Relaxed point defects in BaTi5O11 (P21/c)

Each is one defect in a periodic cell, named by the atoms that it adds and removes. Nearby atoms may have rearranged, and its site needn't be the most stable one. Unless it was free, the lattice is the bulk crystal's, which may come from another functional.

V in place of one Ti atom (Ba8O88Ti39V, charge +1), loosely relaxed in r2SCAN:
136
Lattice="-6.4271 0 7.5809 -8.662 0 -7.5859 0 -14.092 0" pbc="T T T"
O -8.619 -3.525 -7.548
Ti -9.489 -2.281 -6.4
O -8.175 -1.005 -6.296
Ti -8.084 -9.522 -6.168
O -7.832 -5.739 -5.945
Ba -9.916 -12.937 -5.834
O -6.606 -10.685 -5.747
Ti -6.481 -7.24 -5.457
O -10.717 -1.464 -4.997
O -9.272 -10.42 -4.788
O -9.058 -3.399 -4.757
O -7.472 -13.04 -4.595
O -7.532 -8.398 -4.455
O -5.941 -1.202 -4.426
Ti -7.574 -4.579 -4.344
Ti -6.22 -11.81 -4.185
O -6.032 -5.812 -4.037
O -4.402 -10.592 -3.843
O -11.817 -3.494 -3.724
O -10.164 -8.275 -3.6
Ti -9.993 -2.283 -3.401
O -10.296 -12.924 -3.174
Ti -8.67 -9.56 -3.221
O -8.651 -5.667 -3.161
O -8.74 -1.06 -2.986
O -7.143 -10.685 -2.846
O -6.925 -3.667 -2.848
O -5.506 -12.631 -2.578
Ti -12.683 -4.766 -2.606
Ti -5.142 -4.763 -2.599
O -11.376 -6.031 -2.478
O -3.836 -6.031 -2.509
Ti -11.319 -11.647 -2.358
Ti -3.749 -11.623 -2.358
O -11.095 -1.294 -2.061
O -3.553 -1.28 -2.07
O -9.813 -10.456 -1.957
O -2.272 -10.443 -1.956
Ba -13.12 -8.222 -2.042
Ba -5.574 -8.213 -2.02
Ti -9.77 -6.938 -2.048
Ti -9.646 -13.963 -1.769
Ti -2.105 -13.962 -1.766
O -9.62 -3.416 -1.842
Ba -6.307 -1.157 -1.757
O -8.332 -8.341 -1.735
Ti -8.132 -4.587 -1.457
O -8.049 -13.074 -1.299
Ti -6.721 -11.815 -1.186
O -6.369 -5.584 -1.231
O -13.898 -5.585 -1.122
O -12.5 -10.713 -0.988
O -4.954 -10.715 -0.981
O -4.733 -3.645 -0.959
O -12.302 -3.68 -0.871
O -10.682 -8.098 -0.81
O -3.139 -8.09 -0.8
O -10.77 -12.714 -0.68
O -3.222 -12.71 -0.678
O -9.114 -5.886 -0.643
O -1.582 -5.867 -0.617
Ti -10.762 -2.437 -0.518
Ti -3.255 -2.434 -0.516
Ti -9.427 -9.318 -0.371
Ti -1.896 -9.323 -0.391
O -9.246 -1.236 -0.197
O -1.719 -1.216 -0.198
O -7.61 -10.528 -0.052
O -7.481 -3.565 0.037
O -13.395 -12.861 0.192
O -5.851 -12.864 0.198
V -13.124 -4.843 0.373
Ti -5.657 -4.763 0.389
Ti -11.85 -11.64 0.525
Ti -4.301 -11.646 0.527
O -13.496 -8.199 0.636
O -5.957 -8.214 0.623
O -11.916 -5.931 0.705
O -11.867 -1.382 0.669
O -4.337 -1.383 0.682
O -4.407 -5.987 0.808
O -10.361 -10.445 0.946
O -2.816 -10.446 0.949
O -10.122 -3.391 0.979
O -2.604 -3.374 0.983
O -8.715 -8.495 1.211
O -1.171 -8.5 1.213
Ti -8.352 -2.305 1.198
O -7.054 -1.019 1.298
Ti -6.957 -9.516 1.439
Ba -8.8 -12.938 1.744
O -6.751 -5.763 1.74
O -5.482 -10.684 1.836
O -12.821 -3.679 1.846
Ti -13.003 -0.129 1.76
Ti -5.459 -0.124 1.775
Ti -5.317 -7.178 2.026
Ba -9.489 -5.884 2.049
Ba -1.969 -5.882 2.029
O -5.274 -3.649 1.962
O -11.554 -12.81 2.061
O -4.01 -12.811 2.067
Ti -11.334 -2.464 2.336
O -11.249 -8.038 2.448
Ti -3.806 -2.459 2.36
O -3.709 -8.057 2.501
Ti -9.935 -9.326 2.606
Ti -2.395 -9.324 2.593
O -9.6 -1.465 2.569
O -8.172 -10.419 2.803
O -7.935 -3.402 2.848
O -6.363 -13.03 2.986
O -6.434 -8.422 3.115
O -4.812 -1.174 3.178
Ti -6.45 -4.595 3.274
Ti -5.109 -11.8 3.391
O -4.906 -5.821 3.628
O -3.272 -10.604 3.742
O -10.706 -3.494 3.823
O -9.067 -8.269 3.981
Ti -8.883 -2.272 4.182
Ti -7.52 -9.497 4.321
O -9.178 -12.918 4.407
O -7.537 -5.663 4.47
O -7.624 -1.056 4.591
O -6.03 -10.685 4.735
O -5.793 -3.687 4.807
O -4.393 -12.636 5.002
Ti -8.651 -6.911 5.557
O -8.502 -3.402 5.739
O -7.22 -8.32 5.85
Ba -5.189 -1.167 5.853
Ti -7.039 -4.538 6.159
O -6.93 -13.073 6.284
Ti -5.609 -11.817 6.386
O -6.489 -10.52 7.52

V in place of one Ti atom (Ba8O88Ti39V, charge -1, atomic moments summing to 1.9 μB), loosely relaxed in r2SCAN:
136
Lattice="-6.4271 0 7.5809 -8.662 0 -7.5859 0 -14.092 0" pbc="T T T"
Ti -9.475 -2.276 -6.395
O -8.157 -1.016 -6.297
Ti -8.077 -9.515 -6.15
O -7.878 -5.762 -5.863
Ba -9.911 -12.924 -5.834
O -6.642 -10.651 -5.702
Ti -6.442 -7.176 -5.567
O -10.7 -1.46 -5.016
O -9.289 -10.415 -4.777
O -9.06 -3.408 -4.752
O -7.468 -13.029 -4.606
O -7.562 -8.401 -4.465
O -5.914 -1.17 -4.412
Ti -7.577 -4.597 -4.324
Ti -6.202 -11.792 -4.216
O -6.027 -5.815 -3.994
O -11.821 -3.502 -3.757
O -10.184 -8.275 -3.591
Ti -9.97 -2.271 -3.405
Ti -8.631 -9.49 -3.262
O -10.298 -12.929 -3.213
O -8.654 -5.668 -3.12
O -8.724 -1.066 -3.011
O -7.142 -10.679 -2.843
O -6.924 -3.668 -2.812
O -5.501 -12.626 -2.58
Ti -12.695 -4.768 -2.606
Ti -5.151 -4.763 -2.606
O -11.378 -6.037 -2.499
O -3.833 -6.032 -2.5
Ti -3.743 -11.638 -2.361
Ti -11.27 -11.644 -2.298
Ba -13.121 -8.22 -2.052
O -11.086 -1.288 -2.079
O -3.544 -1.28 -2.071
O -9.805 -10.452 -1.958
O -2.27 -10.447 -1.962
Ba -5.578 -8.211 -2.044
Ti -9.778 -6.935 -2.021
Ti -2.078 -13.953 -1.765
Ti -9.68 -13.932 -1.78
O -9.603 -3.409 -1.844
Ba -6.306 -1.152 -1.756
O -8.326 -8.324 -1.733
Ti -8.138 -4.584 -1.442
O -8.033 -13.076 -1.319
Ti -6.729 -11.811 -1.222
O -13.92 -5.59 -1.221
O -6.37 -5.592 -1.22
O -12.517 -10.726 -1.017
O -4.946 -10.71 -0.988
O -12.272 -3.647 -0.958
O -4.732 -3.643 -0.953
O -10.682 -8.108 -0.808
O -3.139 -8.104 -0.813
O -10.737 -12.752 -0.719
O -3.219 -12.712 -0.686
O -9.131 -5.879 -0.618
O -1.587 -5.877 -0.619
Ti -10.781 -2.447 -0.537
Ti -3.244 -2.443 -0.533
Ti -9.424 -9.344 -0.377
Ti -1.881 -9.333 -0.378
O -9.237 -1.236 -0.208
O -1.698 -1.223 -0.202
O -7.607 -10.531 -0.053
O -0.08 -10.522 -0.056
O -15.025 -3.557 0.038
O -7.48 -3.562 0.045
O -13.397 -12.87 0.2
O -5.841 -12.867 0.19
Ti -13.204 -4.764 0.379
Ti -5.659 -4.765 0.384
Ti -4.316 -11.645 0.523
V -11.853 -11.622 0.569
O -13.507 -8.208 0.607
O -5.955 -8.216 0.613
O -11.864 -1.385 0.663
O -4.326 -1.378 0.669
O -11.949 -5.986 0.798
O -4.405 -5.99 0.803
O -2.816 -10.454 0.947
O -10.341 -10.435 0.944
O -10.137 -3.38 0.977
O -2.595 -3.377 0.976
O -8.712 -8.495 1.21
O -1.192 -8.496 1.214
Ti -8.365 -2.279 1.182
O -7.046 -1.014 1.291
Ti -6.945 -9.518 1.435
Ba -8.798 -12.922 1.718
O -6.762 -5.765 1.722
O -5.478 -10.689 1.834
Ti -12.975 -0.103 1.766
Ti -5.447 -0.119 1.765
O -12.822 -3.642 1.945
O -5.279 -3.642 1.948
Ti -5.317 -7.176 2.029
Ba -9.51 -5.88 2.04
Ba -1.97 -5.892 2.044
O -11.531 -12.832 2.075
O -3.996 -12.814 2.058
Ti -11.353 -2.463 2.344
Ti -3.798 -2.466 2.352
O -11.259 -8.058 2.488
O -3.718 -8.065 2.499
Ti -9.934 -9.322 2.589
Ti -2.405 -9.347 2.611
O -9.585 -1.455 2.568
O -8.162 -10.424 2.799
O -7.947 -3.402 2.84
O -6.349 -13.032 2.979
O -6.433 -8.424 3.111
O -4.797 -1.17 3.171
Ti -6.459 -4.592 3.255
Ti -5.079 -11.818 3.415
O -4.918 -5.821 3.59
O -10.819 -10.608 3.725
O -3.272 -10.617 3.748
O -10.696 -3.488 3.832
O -9.057 -8.269 3.982
Ti -8.875 -2.27 4.177
Ti -7.515 -9.511 4.324
O -9.162 -12.921 4.398
O -7.541 -5.666 4.461
O -7.609 -1.057 4.594
O -6.022 -10.688 4.731
O -5.808 -3.67 4.77
O -4.392 -12.657 5.001
Ti -8.656 -6.929 5.554
O -8.491 -3.402 5.738
O -7.212 -8.328 5.849
Ba -5.172 -1.161 5.831
Ti -7.022 -4.58 6.139
O -6.922 -13.075 6.288
Ti -5.563 -11.808 6.413

V in place of one Ti atom (Ba8O88Ti39V, charge -3, atomic moments summing to 1.8 μB), loosely relaxed in r2SCAN:
136
Lattice="-6.4271 0 7.5809 -8.662 0 -7.5859 0 -14.092 0" pbc="T T T"
Ti -9.473 -2.28 -6.393
O -8.162 -1.046 -6.256
Ti -8.076 -9.514 -6.142
O -7.883 -5.765 -5.866
Ba -9.884 -12.921 -5.842
O -6.646 -10.664 -5.74
Ti -6.434 -7.178 -5.568
O -10.709 -1.454 -5.015
O -9.29 -10.414 -4.775
O -9.076 -3.421 -4.75
O -7.458 -13.015 -4.622
O -7.55 -8.408 -4.467
O -5.926 -1.187 -4.412
Ti -7.571 -4.597 -4.327
Ti -6.156 -11.794 -4.247
O -6.034 -5.824 -3.993
O -4.394 -10.589 -3.835
O -11.82 -3.5 -3.762
O -10.178 -8.27 -3.587
Ti -9.977 -2.276 -3.41
Ti -8.625 -9.495 -3.253
O -10.294 -12.909 -3.209
O -8.658 -5.671 -3.119
O -8.721 -1.074 -3.012
O -7.128 -10.674 -2.84
O -6.933 -3.665 -2.811
O -5.497 -12.632 -2.572
Ti -12.699 -4.765 -2.607
Ti -5.152 -4.764 -2.602
O -11.382 -6.031 -2.492
O -3.838 -6.032 -2.497
Ti -3.747 -11.652 -2.354
Ti -11.288 -11.614 -2.254
Ba -13.12 -8.221 -2.064
Ba -5.563 -8.213 -2.058
O -11.09 -1.29 -2.08
O -3.553 -1.286 -2.076
O -9.788 -10.456 -1.953
O -2.269 -10.445 -1.961
Ti -9.773 -6.939 -2.023
Ti -9.68 -13.927 -1.805
Ti -2.05 -13.942 -1.754
O -9.608 -3.412 -1.847
Ba -6.313 -1.157 -1.756
O -8.319 -8.319 -1.735
Ti -8.136 -4.589 -1.444
O -8.033 -13.068 -1.317
Ti -6.731 -11.799 -1.235
O -13.924 -5.597 -1.222
O -6.379 -5.603 -1.218
O -12.525 -10.66 -1.059
O -4.945 -10.703 -0.983
O -12.28 -3.644 -0.959
O -4.741 -3.643 -0.955
O -10.686 -8.113 -0.812
O -3.15 -8.112 -0.813
O -10.754 -12.762 -0.715
O -3.217 -12.71 -0.685
O -9.137 -5.875 -0.613
O -1.594 -5.874 -0.617
Ti -10.772 -2.45 -0.532
Ti -3.247 -2.443 -0.539
Ti -9.434 -9.35 -0.359
Ti -1.88 -9.321 -0.371
O -9.23 -1.246 -0.205
O -1.698 -1.214 -0.202
O -7.604 -10.534 -0.044
O -0.092 -10.522 -0.045
O -15.026 -3.556 0.03
O -7.481 -3.558 0.037
O -13.425 -12.934 0.188
O -5.842 -12.869 0.196
Ti -13.208 -4.768 0.376
Ti -5.659 -4.778 0.383
V -11.889 -11.665 0.546
Ti -4.322 -11.644 0.526
O -13.507 -8.204 0.604
O -5.944 -8.219 0.607
O -11.862 -1.389 0.663
O -4.33 -1.379 0.667
O -11.94 -5.977 0.799
O -4.391 -5.983 0.803
O -10.327 -10.426 0.955
O -2.814 -10.45 0.951
O -10.139 -3.393 0.977
O -2.607 -3.384 0.975
O -8.7 -8.483 1.21
O -1.185 -8.486 1.214
Ti -8.372 -2.285 1.187
O -7.052 -1.014 1.301
Ti -6.941 -9.513 1.442
Ba -8.821 -12.905 1.699
O -6.767 -5.765 1.722
Ti -12.957 -0.079 1.745
O -5.475 -10.691 1.836
Ti -5.45 -0.115 1.769
O -12.83 -3.645 1.943
O -5.279 -3.643 1.946
Ti -5.322 -7.177 2.032
Ba -1.978 -5.89 2.047
O -11.497 -12.859 2.125
O -3.99 -12.815 2.059
Ba -9.514 -5.881 2.059
Ti -11.358 -2.459 2.347
Ti -3.796 -2.462 2.343
O -11.251 -8.053 2.481
O -3.714 -8.062 2.498
Ti -2.406 -9.354 2.618
Ti -9.936 -9.34 2.568
O -9.594 -1.45 2.568
O -8.156 -10.43 2.794
O -7.953 -3.404 2.842
O -6.354 -13.025 2.978
O -6.425 -8.422 3.106
O -4.806 -1.176 3.173
Ti -6.452 -4.584 3.253
Ti -5.072 -11.818 3.43
O -4.916 -5.828 3.592
O -3.28 -10.608 3.743
O -10.696 -3.5 3.822
O -9.049 -8.263 3.982
Ti -8.883 -2.263 4.177
Ti -7.53 -9.521 4.333
O -9.159 -12.915 4.397
O -7.545 -5.666 4.46
O -7.603 -1.065 4.595
O -6.024 -10.691 4.723
O -5.815 -3.659 4.776
O -4.381 -12.661 5.005
Ti -8.65 -6.933 5.543
O -8.493 -3.401 5.736
O -7.206 -8.328 5.849
Ba -5.174 -1.144 5.85
Ti -7.025 -4.584 6.134
O -6.925 -13.056 6.255
Ti -5.526 -11.776 6.44

V in place of one Ti atom (Ba8O88Ti39V, charge -2, atomic moments summing to 2.7 μB), loosely relaxed in r2SCAN:
136
Lattice="-6.4271 0 7.5809 -8.662 0 -7.5859 0 -14.092 0" pbc="T T T"
Ti -9.468 -2.276 -6.392
O -8.16 -1.046 -6.258
Ti -8.075 -9.519 -6.145
O -7.881 -5.764 -5.863
Ba -9.881 -12.923 -5.831
O -6.648 -10.664 -5.741
Ti -6.433 -7.182 -5.568
O -10.708 -1.46 -5.014
O -9.291 -10.411 -4.774
O -9.07 -3.421 -4.748
O -7.455 -13.018 -4.621
O -7.552 -8.407 -4.465
O -5.922 -1.185 -4.415
Ti -7.58 -4.601 -4.325
Ti -6.157 -11.795 -4.247
O -6.031 -5.817 -3.993
O -4.393 -10.589 -3.836
O -11.825 -3.504 -3.759
O -10.181 -8.273 -3.586
Ti -9.972 -2.27 -3.406
Ti -8.617 -9.496 -3.254
O -10.299 -12.913 -3.205
O -8.655 -5.67 -3.12
O -8.723 -1.071 -3.013
O -7.131 -10.674 -2.841
O -6.927 -3.669 -2.813
O -5.497 -12.627 -2.572
Ti -12.695 -4.769 -2.606
Ti -5.154 -4.762 -2.609
O -11.38 -6.034 -2.499
O -3.837 -6.031 -2.5
Ti -3.746 -11.646 -2.355
Ti -11.289 -11.614 -2.266
Ba -13.12 -8.224 -2.052
Ba -5.568 -8.22 -2.056
O -11.087 -1.294 -2.078
O -3.551 -1.29 -2.074
O -9.79 -10.457 -1.955
O -2.266 -10.443 -1.961
Ti -9.776 -6.948 -2.02
Ti -9.684 -13.923 -1.795
Ti -2.049 -13.937 -1.753
O -9.606 -3.413 -1.847
Ba -6.317 -1.147 -1.764
O -8.321 -8.317 -1.738
Ti -8.14 -4.587 -1.443
O -8.036 -13.068 -1.313
Ti -6.73 -11.806 -1.235
O -13.922 -5.593 -1.223
O -6.372 -5.596 -1.22
O -12.524 -10.666 -1.06
O -4.947 -10.704 -0.98
O -12.274 -3.649 -0.958
O -4.737 -3.643 -0.954
O -10.681 -8.11 -0.811
O -3.14 -8.104 -0.814
O -10.754 -12.762 -0.714
O -3.217 -12.709 -0.684
O -9.13 -5.88 -0.618
O -1.587 -5.879 -0.623
Ti -10.777 -2.45 -0.531
Ti -3.246 -2.439 -0.533
Ti -9.433 -9.362 -0.364
Ti -1.879 -9.327 -0.371
O -9.229 -1.25 -0.207
O -1.697 -1.219 -0.201
O -0.093 -10.514 -0.051
O -7.607 -10.53 -0.048
O -15.026 -3.56 0.034
O -7.482 -3.562 0.043
O -13.424 -12.932 0.189
O -5.843 -12.868 0.196
Ti -13.208 -4.766 0.378
Ti -5.659 -4.769 0.383
V -11.889 -11.666 0.547
Ti -4.319 -11.643 0.524
O -13.51 -8.203 0.608
O -5.949 -8.217 0.612
O -11.861 -1.391 0.663
O -4.329 -1.378 0.669
O -11.948 -5.981 0.797
O -4.404 -5.985 0.803
O -2.816 -10.449 0.95
O -10.331 -10.424 0.956
O -10.135 -3.391 0.976
O -2.605 -3.381 0.974
O -8.703 -8.491 1.209
O -1.191 -8.49 1.215
Ti -8.373 -2.28 1.184
O -7.05 -1.014 1.297
Ti -6.944 -9.517 1.436
Ba -8.825 -12.903 1.705
O -6.762 -5.764 1.723
Ti -12.955 -0.076 1.746
O -5.477 -10.69 1.836
Ti -5.452 -0.111 1.767
O -12.831 -3.645 1.942
O -5.286 -3.64 1.948
Ti -5.318 -7.18 2.034
Ba -9.516 -5.891 2.044
Ba -1.974 -5.895 2.043
O -11.499 -12.861 2.123
O -3.993 -12.814 2.056
Ti -11.362 -2.462 2.345
Ti -3.796 -2.464 2.347
O -11.253 -8.052 2.485
O -3.717 -8.061 2.503
Ti -9.938 -9.34 2.567
Ti -2.401 -9.349 2.62
O -9.588 -1.457 2.567
O -8.16 -10.424 2.798
O -7.951 -3.408 2.844
O -6.351 -13.03 2.979
O -6.428 -8.418 3.106
O -4.798 -1.171 3.169
Ti -6.458 -4.584 3.255
Ti -5.076 -11.814 3.428
O -4.919 -5.822 3.592
O -3.276 -10.613 3.738
O -10.698 -3.497 3.828
O -9.045 -8.26 3.983
Ti -8.88 -2.26 4.181
Ti -7.525 -9.516 4.33
O -9.161 -12.914 4.4
O -7.545 -5.666 4.46
O -7.606 -1.062 4.594
O -6.025 -10.685 4.721
O -5.809 -3.665 4.771
O -4.387 -12.655 5.004
Ti -8.658 -6.936 5.54
O -8.493 -3.402 5.738
O -7.209 -8.325 5.85
Ba -5.173 -1.134 5.848
Ti -7.027 -4.582 6.138
O -6.928 -13.055 6.258
Ti -5.524 -11.779 6.443

V in place of one Ti atom (Ba8O88Ti39V, atomic moments summing to 1 μB), loosely relaxed in r2SCAN:
136
Lattice="-6.4271 0 7.5809 -8.662 0 -7.5859 0 -14.092 0" pbc="T T T"
O -8.58 -3.572 -7.514
Ti -9.485 -2.285 -6.4
O -8.166 -1.016 -6.286
Ti -8.082 -9.527 -6.166
Ba -9.909 -12.938 -5.836
O -7.872 -5.773 -5.846
O -6.603 -10.686 -5.748
Ti -6.503 -7.198 -5.486
O -10.704 -1.459 -5.011
O -9.275 -10.427 -4.785
O -9.067 -3.406 -4.739
O -7.474 -13.034 -4.599
O -7.54 -8.408 -4.462
Ti -7.558 -4.558 -4.364
O -5.922 -1.17 -4.409
Ti -6.219 -11.812 -4.185
O -6.027 -5.818 -4.006
O -4.4 -10.591 -3.842
O -11.817 -3.481 -3.741
O -4.267 -3.484 -3.738
O -10.168 -8.279 -3.604
Ti -10.004 -2.281 -3.404
O -10.293 -12.927 -3.174
Ti -8.661 -9.54 -3.238
O -8.655 -5.671 -3.117
O -8.741 -1.06 -2.985
O -7.144 -10.686 -2.846
O -6.92 -3.667 -2.816
O -5.504 -12.632 -2.58
Ti -12.692 -4.768 -2.58
Ti -5.16 -4.761 -2.602
O -11.373 -6.033 -2.502
O -3.838 -6.028 -2.496
Ti -11.306 -11.644 -2.361
Ti -3.745 -11.622 -2.36
O -11.093 -1.283 -2.065
O -3.54 -1.286 -2.065
O -9.812 -10.453 -1.962
O -2.272 -10.447 -1.956
Ba -13.12 -8.202 -2.036
Ba -5.577 -8.207 -2.031
Ti -9.762 -6.917 -2.047
Ti -9.642 -13.974 -1.762
Ti -2.107 -13.97 -1.77
O -9.62 -3.408 -1.84
O -8.333 -8.336 -1.736
Ba -6.3 -1.163 -1.748
Ti -8.136 -4.587 -1.467
O -8.043 -13.076 -1.298
Ti -6.721 -11.813 -1.19
O -13.912 -5.583 -1.229
O -6.372 -5.592 -1.222
O -12.5 -10.715 -0.99
O -4.951 -10.713 -0.984
O -12.292 -3.636 -0.954
O -4.734 -3.643 -0.951
O -10.688 -8.1 -0.808
O -3.145 -8.099 -0.804
O -10.766 -12.711 -0.678
O -3.22 -12.713 -0.68
O -9.127 -5.88 -0.629
O -1.592 -5.875 -0.612
Ti -10.792 -2.459 -0.529
Ti -3.24 -2.463 -0.532
Ti -9.438 -9.311 -0.382
Ti -1.892 -9.321 -0.396
O -9.247 -1.229 -0.199
O -1.697 -1.231 -0.197
O -7.606 -10.534 -0.051
O -7.484 -3.562 0.039
O -13.393 -12.864 0.192
O -5.845 -12.865 0.194
V -13.147 -4.79 0.388
Ti -5.672 -4.766 0.387
Ti -11.847 -11.638 0.523
Ti -4.3 -11.642 0.527
O -13.506 -8.209 0.631
O -5.963 -8.215 0.62
O -11.866 -1.371 0.679
O -4.327 -1.378 0.674
O -4.411 -5.989 0.805
O -11.962 -5.937 0.757
O -2.813 -10.451 0.946
O -10.363 -10.444 0.944
O -10.137 -3.381 0.978
O -2.593 -3.382 0.985
O -8.719 -8.495 1.209
O -1.173 -8.505 1.213
Ti -8.362 -2.292 1.184
O -7.046 -1.02 1.29
Ti -6.96 -9.512 1.435
Ba -8.79 -12.936 1.744
O -6.762 -5.766 1.725
O -5.481 -10.686 1.834
Ti -12.993 -0.128 1.756
Ti -5.443 -0.132 1.76
O -12.813 -3.643 1.944
Ti -5.316 -7.166 2.027
Ba -9.523 -5.877 2.041
Ba -1.969 -5.879 2.046
O -5.279 -3.645 1.952
O -11.547 -12.807 2.061
O -4.003 -12.811 2.063
Ti -11.332 -2.45 2.357
Ti -3.806 -2.471 2.354
O -3.711 -8.062 2.495
O -11.262 -8.042 2.459
Ti -9.952 -9.31 2.597
Ti -2.396 -9.327 2.594
O -9.583 -1.463 2.577
O -8.172 -10.419 2.802
O -7.944 -3.411 2.837
O -6.359 -13.035 2.982
O -6.435 -8.425 3.116
O -4.803 -1.171 3.171
Ti -6.447 -4.599 3.274
Ti -5.11 -11.809 3.391
O -4.915 -5.821 3.595
O -3.272 -10.608 3.74
O -9.068 -8.268 3.982
Ti -8.861 -2.3 4.184
Ti -7.522 -9.495 4.313
O -9.175 -12.921 4.405
O -7.538 -5.671 4.472
O -7.619 -1.059 4.593
O -6.032 -10.69 4.735
O -5.812 -3.663 4.774
O -4.391 -12.639 5.001
Ti -8.661 -6.908 5.553
O -8.482 -3.406 5.753
Ba -5.186 -1.173 5.84
O -7.22 -8.325 5.851
Ti -6.984 -4.595 6.172
O -6.929 -13.078 6.285
Ti -5.608 -11.82 6.382
O -6.489 -10.531 7.522
